Relaxed structures from a DFT study of the Si vacancy at the 90° Shockley partial in Si (Fd-3m)

They can include metastable forms and reference structures, such as a clean host or a free molecule. Learned potentials proposed many of the starting structures, and made any amorphous part.

The defect in the dipole's cell (Si575), relaxed in r2SCAN:
575
Lattice="18.8602 -18.9094 0.0129 21.0645 18.9094 -0.0214 0 0 15.3992" pbc="T T T"
Si 19.642 -16.149 0.029
Si 21.83 -15.348 0.023
Si 15.074 -12.998 0.026
Si 21.741 -12.99 0.012
Si 17.295 -12.201 0.021
Si 10.549 -9.872 0.026
Si 17.265 -9.835 0.012
Si 19.492 -9.049 0.004
Si 8.257 -5.888 0.016
Si 15.073 -5.896 0.001
Si 34.748 -3.628 0.028
Si 8.183 -3.514 0.003
Si 3.669 -2.761 0.03
Si 17.744 -0.401 0.004
Si 1.081 0.396 0.045
Si 34.028 2.702 0.036
Si 7.341 2.789 -0.001
Si 20.261 2.751 -0.001
Si 13.745 2.897 0.008
Si 22.512 3.543 0.001
Si 36.233 3.548 0.023
Si 15.951 3.619 0
Si 29.366 5.814 0.039
Si 22.616 5.902 0.003
Si 16.007 5.958 0.003
Si 31.609 6.633 0.017
Si 18.221 6.718 0
Si 24.862 6.673 0.01
Si 24.89 9.041 0.009
Si 18.238 9.064 0.007
Si 27.127 9.821 0.023
Si 13.823 9.874 0.021
Si 20.447 9.852 0.003
Si 13.775 12.223 0.041
Si 20.409 12.208 0.005
Si 27.1 12.199 0.01
Si 15.989 12.951 0.002
Si 22.62 12.994 0.004
Si 22.522 15.353 0.006
Si 18.059 16.138 -0.003
Si 3.346 -0.4 0.091
Si 7.631 0.426 0.074
Si 29.334 3.413 0.081
Si 13.352 0.614 0.256
Si 31.252 -0.932 0.966
Si 11.138 0.616 1.251
Si 27.651 -2.83 1.734
Si 25.333 -3.56 1.818
Si 11.721 -3.426 1.805
Si 33.466 -0.569 1.78
Si 27.698 -0.462 1.847
Si 23.331 0.386 1.847
Si 10.58 2.868 1.754
Si 8.351 6.784 1.848
Si 18.428 -12.983 1.943
Si 25.032 -12.951 1.914
Si 13.903 -12.254 1.95
Si 20.636 -12.192 1.934
Si 13.897 -9.861 1.935
Si 20.608 -9.834 1.924
Si 27.202 -9.797 1.885
Si 16.137 -9.06 1.939
Si 29.42 -9.055 1.898
Si 22.819 -9.034 1.918
Si 16.172 -6.683 1.936
Si 22.86 -6.681 1.907
Si 29.411 -6.724 1.877
Si 9.434 -6.641 1.936
Si 18.421 -5.902 1.926
Si 25.085 -5.902 1.883
Si 11.687 -5.826 1.871
Si 31.513 -5.711 1.896
Si 18.537 -3.539 1.927
Si 20.796 -2.75 1.908
Si 14.062 -2.7 1.902
Si 21.059 -0.397 1.899
Si 37.714 0.407 1.942
Si 23.624 2.737 1.913
Si 4.08 2.763 1.938
Si 16.966 2.765 1.929
Si 25.918 3.482 1.915
Si 6.232 3.613 1.902
Si 19.194 3.551 1.926
Si 12.713 3.732 1.913
Si 32.729 5.797 1.938
Si 19.294 5.907 1.925
Si 25.989 5.86 1.925
Si 12.733 6.04 1.918
Si 21.519 6.698 1.927
Si 14.939 6.765 1.926
Si 28.266 9.021 1.948
Si 14.933 9.1 1.932
Si 21.549 9.059 1.93
Si 23.776 9.844 1.932
Si 17.141 9.858 1.929
Si 17.1 12.2 1.933
Si 23.747 12.209 1.932
Si 19.294 12.995 1.93
Si 25.973 13.004 1.935
Si 19.181 15.345 1.926
Si 21.375 16.142 1.926
Si 21.082 18.504 1.944
Si 16.33 -16.142 1.962
Si 18.53 -15.341 1.956
Si 9.43 -9.047 1.952
Si 4.826 -3.538 1.958
Si 31.546 -3.247 1.986
Si 33.828 -2.859 2.018
Si 7.052 -2.709 1.961
Si 14.533 -0.371 2.002
Si 4.48 0.414 2.009
Si 16.751 0.409 1.952
Si 30.42 2.614 2.043
Si 32.754 3.381 1.955
Si 28.252 6.619 1.973
Si 6.792 -0.341 2.109
Si 29.871 0.303 2.378
Si 11.235 -0.342 3.459
Si 26.551 0.331 3.735
Si 9.471 3.689 3.688
Si 23.931 -12.189 3.848
Si 23.899 -9.844 3.84
Si 19.497 -9.052 3.849
Si 26.099 -9.058 3.817
Si 19.536 -6.692 3.841
Si 26.112 -6.729 3.818
Si 12.794 -6.632 3.826
Si 28.325 -6.017 3.812
Si 21.766 -5.899 3.828
Si 28.398 -3.708 3.782
Si 21.928 -3.547 3.797
Si 24.191 -2.772 3.755
Si 10.658 -2.65 3.754
Si 24.329 -0.415 3.792
Si 36.606 -0.403 3.839
Si 34.319 0.371 3.776
Si 13.687 2.785 3.818
Si 20.274 2.752 3.847
Si 22.526 3.539 3.838
Si 15.899 3.568 3.848
Si 15.985 5.924 3.846
Si 22.627 5.904 3.846
Si 9.454 6.017 3.75
Si 18.204 6.696 3.848
Si 24.876 6.679 3.846
Si 11.644 6.791 3.833
Si 18.228 9.047 3.849
Si 11.637 9.116 3.829
Si 13.821 9.932 3.821
Si 13.776 12.297 3.802
Si 19.651 -16.144 3.881
Si 21.836 -15.34 3.874
Si 15.075 -13.001 3.871
Si 21.739 -12.988 3.86
Si 17.297 -12.205 3.867
Si 10.549 -9.875 3.872
Si 17.271 -9.841 3.858
Si 12.778 -9.033 3.852
Si 15.058 -5.869 3.858
Si 8.319 -5.808 3.871
Si 15.137 -3.491 3.861
Si 8.305 -3.392 3.86
Si 3.644 -2.77 3.874
Si 17.433 -2.738 3.851
Si 3.335 -0.406 3.88
Si 17.731 -0.387 3.911
Si 1.105 0.405 3.864
Si 13.433 0.427 3.894
Si 20.005 0.399 3.858
Si 27.005 2.669 3.86
Si 34.004 2.726 3.868
Si 7.298 2.895 3.854
Si 36.225 3.545 3.859
Si 29.364 5.802 3.922
Si 31.612 6.629 3.868
Si 24.906 9.057 3.852
Si 20.437 9.842 3.854
Si 27.147 9.854 3.864
Si 20.401 12.199 3.855
Si 27.141 12.248 3.856
Si 16.007 12.965 3.87
Si 22.611 12.985 3.856
Si 22.504 15.341 3.854
Si 18.125 16.158 3.876
Si 34.848 -3.616 3.957
Si 29.342 3.395 3.987
Si 30.5 -2.794 4.063
Si 7.702 0.603 4.125
Si 29.888 -0.579 4.61
Si 9.908 0.609 5.12
Si 27.677 -0.606 5.537
Si 10.447 2.855 5.619
Si 27.196 -9.824 5.738
Si 25.035 -5.942 5.741
Si 25.114 -3.609 5.734
Si 11.713 -3.436 5.738
Si 27.32 -2.897 5.689
Si 20.828 -2.751 5.73
Si 23.327 0.392 5.746
Si 12.66 3.592 5.742
Si 12.701 5.94 5.742
Si 8.358 6.751 5.7
Si 16.308 -16.149 5.812
Si 18.514 -15.353 5.806
Si 18.418 -12.994 5.795
Si 25.024 -12.944 5.787
Si 13.946 -12.202 5.796
Si 20.626 -12.205 5.786
Si 13.92 -9.827 5.776
Si 20.592 -9.848 5.778
Si 9.429 -9.053 5.798
Si 22.8 -9.057 5.764
Si 29.399 -9.055 5.767
Si 16.156 -9.043 5.78
Si 9.432 -6.651 5.792
Si 16.189 -6.676 5.771
Si 22.825 -6.711 5.758
Si 29.398 -6.732 5.765
Si 31.595 -5.971 5.813
Si 18.436 -5.899 5.765
Si 11.681 -5.834 5.765
Si 4.801 -3.556 5.795
Si 18.564 -3.541 5.751
Si 33.72 -2.784 5.842
Si 7.016 -2.713 5.778
Si 14.026 -2.695 5.811
Si 21.084 -0.401 5.77
Si 33.422 -0.424 5.768
Si 4.314 0.405 5.835
Si 16.594 0.415 5.834
Si 37.722 0.403 5.753
Si 23.609 2.744 5.767
Si 4.079 2.771 5.788
Si 16.954 2.761 5.775
Si 19.19 3.544 5.769
Si 25.887 3.508 5.766
Si 32.867 3.519 5.819
Si 6.236 3.63 5.798
Si 19.291 5.905 5.773
Si 25.977 5.878 5.776
Si 32.789 5.888 5.794
Si 28.233 6.65 5.816
Si 14.9 6.744 5.754
Si 21.521 6.69 5.773
Si 28.258 9.038 5.794
Si 14.908 9.1 5.75
Si 21.546 9.052 5.778
Si 17.134 9.824 5.777
Si 23.775 9.832 5.779
Si 17.104 12.161 5.781
Si 23.739 12.198 5.78
Si 19.292 12.991 5.78
Si 25.964 12.988 5.781
Si 19.218 15.347 5.802
Si 21.404 16.146 5.793
Si 21.117 18.511 5.772
Si 31.595 -3.656 5.921
Si 6.525 -0.375 5.887
Si 14.273 -0.334 5.938
Si 30.646 2.689 5.919
Si 31.242 0.391 6.227
Si 9.815 -0.375 7.306
Si 26.771 0.336 7.547
Si 10.408 -2.684 7.595
Si 24.454 -0.41 7.632
Si 9.466 3.675 7.579
Si 9.441 5.997 7.626
Si 19.64 -16.152 7.734
Si 21.828 -15.35 7.725
Si 15.073 -12.996 7.728
Si 21.738 -12.992 7.712
Si 17.294 -12.201 7.722
Si 23.923 -12.163 7.703
Si 10.55 -9.867 7.728
Si 17.264 -9.835 7.711
Si 23.898 -9.821 7.693
Si 12.787 -9.052 7.703
Si 19.489 -9.05 7.702
Si 26.105 -9.04 7.663
Si 12.818 -6.666 7.676
Si 19.523 -6.689 7.697
Si 26.126 -6.7 7.668
Si 8.256 -5.889 7.716
Si 15.076 -5.894 7.699
Si 21.751 -5.901 7.684
Si 28.337 -5.932 7.684
Si 28.389 -3.586 7.662
Si 34.804 -3.63 7.746
Si 8.182 -3.515 7.702
Si 15.186 -3.527 7.693
Si 21.861 -3.541 7.677
Si 3.66 -2.763 7.742
Si 17.468 -2.752 7.684
Si 24.091 -2.753 7.653
Si 17.749 -0.399 7.699
Si 36.726 -0.41 7.698
Si 19.99 0.397 7.677
Si 34.517 0.369 7.66
Si 20.264 2.748 7.695
Si 27.027 2.694 7.667
Si 34.019 2.706 7.747
Si 7.341 2.788 7.697
Si 13.746 2.896 7.701
Si 22.517 3.537 7.695
Si 36.228 3.548 7.729
Si 15.948 3.629 7.69
Si 29.363 5.825 7.737
Si 22.618 5.898 7.7
Si 16.001 5.973 7.686
Si 31.61 6.641 7.718
Si 11.645 6.742 7.664
Si 18.22 6.719 7.699
Si 24.865 6.666 7.706
Si 24.89 9.036 7.707
Si 11.639 9.064 7.663
Si 18.233 9.065 7.709
Si 13.84 9.838 7.706
Si 27.128 9.814 7.724
Si 20.444 9.853 7.704
Si 13.817 12.168 7.727
Si 20.402 12.209 7.71
Si 27.099 12.194 7.711
Si 16.011 12.946 7.701
Si 22.615 12.993 7.709
Si 22.509 15.351 7.729
Si 18.098 16.135 7.727
Si 3.346 -0.401 7.798
Si 1.082 0.394 7.761
Si 7.631 0.425 7.773
Si 29.335 3.431 7.772
Si 30.591 -2.841 7.87
Si 13.354 0.613 7.952
Si 31.143 -0.608 8.396
Si 11.14 0.614 8.947
Si 33.333 -0.615 9.414
Si 10.58 2.864 9.45
Si 11.726 -3.426 9.503
Si 8.34 6.76 9.547
Si 18.419 -12.992 9.644
Si 25.022 -12.965 9.613
Si 20.627 -12.201 9.635
Si 13.893 -9.865 9.636
Si 20.594 -9.844 9.625
Si 27.182 -9.828 9.583
Si 16.134 -9.062 9.639
Si 29.398 -9.106 9.597
Si 22.802 -9.046 9.618
Si 29.387 -6.787 9.594
Si 16.17 -6.685 9.636
Si 22.83 -6.695 9.609
Si 9.435 -6.641 9.637
Si 18.417 -5.904 9.625
Si 25.044 -5.915 9.591
Si 11.689 -5.826 9.571
Si 25.126 -3.562 9.581
Si 18.533 -3.539 9.627
Si 20.788 -2.751 9.611
Si 27.331 -2.786 9.567
Si 14.07 -2.7 9.599
Si 21.049 -0.398 9.602
Si 27.621 -0.433 9.583
Si 16.753 0.413 9.647
Si 23.318 0.388 9.554
Si 23.623 2.737 9.614
Si 4.076 2.756 9.638
Si 16.964 2.773 9.622
Si 19.195 3.549 9.624
Si 25.918 3.484 9.618
Si 6.227 3.603 9.602
Si 12.715 3.725 9.607
Si 32.721 5.793 9.64
Si 19.292 5.905 9.624
Si 25.988 5.86 9.626
Si 12.736 6.03 9.608
Si 21.519 6.695 9.625
Si 14.943 6.753 9.624
Si 14.939 9.082 9.637
Si 21.547 9.057 9.629
Si 23.775 9.839 9.63
Si 17.138 9.858 9.637
Si 17.092 12.202 9.649
Si 23.745 12.205 9.633
Si 19.286 12.992 9.641
Si 25.972 13.001 9.635
Si 16.317 -16.154 9.669
Si 18.519 -15.35 9.659
Si 13.896 -12.258 9.651
Si 9.43 -9.048 9.654
Si 31.574 -6.017 9.69
Si 4.828 -3.541 9.661
Si 33.725 -2.906 9.692
Si 7.054 -2.712 9.662
Si 14.537 -0.369 9.7
Si 4.481 0.41 9.712
Si 37.688 0.392 9.66
Si 32.733 3.376 9.663
Si 28.254 6.61 9.682
Si 28.267 9.015 9.652
Si 19.142 15.339 9.682
Si 21.347 16.137 9.659
Si 21.064 18.499 9.654
Si 31.556 -3.7 9.801
Si 6.793 -0.344 9.809
Si 30.385 2.638 9.761
Si 29.819 0.333 10.056
Si 11.238 -0.342 11.158
Si 9.468 3.674 11.385
Si 9.447 5.997 11.448
Si 23.923 -12.201 11.548
Si 23.884 -9.859 11.538
Si 26.081 -9.082 11.513
Si 26.083 -6.756 11.512
Si 19.521 -6.701 11.544
Si 12.794 -6.635 11.527
Si 28.294 -6.057 11.511
Si 21.745 -5.906 11.534
Si 28.284 -3.746 11.452
Si 21.868 -3.551 11.536
Si 24.101 -2.765 11.525
Si 10.663 -2.65 11.451
Si 24.297 -0.41 11.511
Si 36.527 -0.424 11.533
Si 34.204 0.304 11.456
Si 26.513 0.356 11.471
Si 13.687 2.785 11.518
Si 20.273 2.751 11.548
Si 22.526 3.539 11.54
Si 15.901 3.566 11.549
Si 22.626 5.903 11.547
Si 18.203 6.694 11.549
Si 24.875 6.679 11.548
Si 11.642 6.752 11.528
Si 11.633 9.065 11.522
Si 19.647 -16.149 11.58
Si 21.832 -15.347 11.573
Si 15.057 -13.022 11.571
Si 21.731 -12.996 11.559
Si 17.282 -12.22 11.567
Si 10.546 -9.882 11.575
Si 17.26 -9.853 11.559
Si 19.486 -9.062 11.551
Si 12.774 -9.038 11.553
Si 15.057 -5.87 11.559
Si 8.32 -5.808 11.57
Si 15.137 -3.492 11.563
Si 8.31 -3.392 11.558
Si 3.645 -2.772 11.575
Si 17.434 -2.737 11.555
Si 3.332 -0.411 11.579
Si 17.728 -0.384 11.611
Si 1.1 0.401 11.564
Si 13.436 0.427 11.593
Si 20.002 0.398 11.563
Si 26.989 2.683 11.579
Si 33.97 2.678 11.569
Si 7.294 2.885 11.553
Si 36.196 3.519 11.56
Si 29.36 5.785 11.643
Si 15.985 5.922 11.553
Si 31.604 6.619 11.573
Si 18.226 9.045 11.554
Si 24.906 9.055 11.552
Si 13.834 9.828 11.571
Si 20.436 9.839 11.556
Si 27.148 9.852 11.565
Si 13.802 12.153 11.595
Si 20.398 12.195 11.561
Si 27.143 12.246 11.555
Si 15.978 12.963 11.585
Si 22.608 12.981 11.557
Si 22.505 15.338 11.56
Si 17.983 16.13 11.619
Si 34.647 -3.615 11.722
Si 30.405 -2.906 11.72
Si 29.332 3.369 11.731
Si 7.704 0.596 11.825
Si 29.912 -0.651 12.261
Si 9.91 0.605 12.821
Si 27.692 -0.636 13.212
Si 10.447 2.851 13.321
Si 27.176 -9.859 13.432
Si 29.371 -6.834 13.441
Si 25.023 -5.952 13.436
Si 11.713 -3.436 13.438
Si 27.35 -2.933 13.406
Si 37.693 0.394 13.429
Si 12.66 3.585 13.445
Si 12.701 5.931 13.449
Si 8.347 6.725 13.398
Si 16.302 -16.157 13.504
Si 18.509 -15.358 13.502
Si 18.413 -12.999 13.494
Si 25.015 -12.958 13.486
Si 13.925 -12.23 13.496
Si 20.622 -12.209 13.486
Si 20.588 -9.853 13.478
Si 13.908 -9.847 13.476
Si 9.428 -9.054 13.499
Si 16.146 -9.056 13.481
Si 22.796 -9.063 13.465
Si 29.384 -9.133 13.453
Si 9.433 -6.651 13.492
Si 16.181 -6.685 13.474
Si 22.814 -6.717 13.458
Si 31.528 -5.996 13.518
Si 18.428 -5.905 13.47
Si 11.681 -5.834 13.465
Si 4.812 -3.556 13.49
Si 25.126 -3.621 13.453
Si 18.548 -3.544 13.469
Si 20.805 -2.751 13.466
Si 7.024 -2.713 13.475
Si 14.024 -2.694 13.512
Si 33.362 -0.483 13.503
Si 21.075 -0.4 13.481
Si 4.316 0.401 13.53
Si 16.592 0.415 13.537
Si 23.316 0.399 13.464
Si 23.604 2.75 13.476
Si 4.076 2.765 13.486
Si 16.953 2.76 13.477
Si 19.19 3.543 13.47
Si 25.879 3.519 13.481
Si 32.828 3.453 13.523
Si 6.232 3.619 13.497
Si 32.763 5.842 13.494
Si 19.291 5.903 13.474
Si 25.973 5.886 13.483
Si 14.906 6.718 13.48
Si 21.52 6.689 13.473
Si 28.231 6.651 13.524
Si 21.548 9.05 13.477
Si 28.258 9.039 13.497
Si 14.917 9.064 13.499
Si 17.131 9.826 13.48
Si 23.776 9.831 13.478
Si 17.095 12.167 13.487
Si 23.743 12.196 13.478
Si 19.284 12.989 13.483
Si 25.966 12.989 13.479
Si 19.188 15.345 13.49
Si 21.382 16.144 13.481
Si 21.098 18.509 13.46
Si 6.526 -0.378 13.587
Si 14.27 -0.332 13.639
Si 33.385 -2.851 13.665
Si 30.618 2.549 13.676
Si 31.113 -3.714 13.782
Si 31.179 0.168 14.054
Si 9.815 -0.375 15.008
Si 28.792 -3.669 15.121
Si 26.804 0.321 15.232
Si 28.349 -5.961 15.336
Si 10.408 -2.684 15.296
Si 24.478 -0.413 15.328
Si 34.522 0.372 15.337
Si 9.465 3.675 15.281
Si 9.441 5.999 15.329
Si 23.926 -12.162 15.403
Si 23.905 -9.819 15.391
Si 12.785 -9.056 15.402
Si 26.115 -9.041 15.357
Si 12.816 -6.669 15.376
Si 19.527 -6.687 15.399
Si 26.13 -6.701 15.351
Si 21.758 -5.899 15.389
Si 15.177 -3.529 15.397
Si 21.89 -3.542 15.392
Si 17.454 -2.752 15.393
Si 24.138 -2.759 15.374
Si 36.727 -0.405 15.39
Si 19.984 0.4 15.384
Si 27.028 2.683 15.37
Si 11.645 6.741 15.37
Si 11.638 9.062 15.369
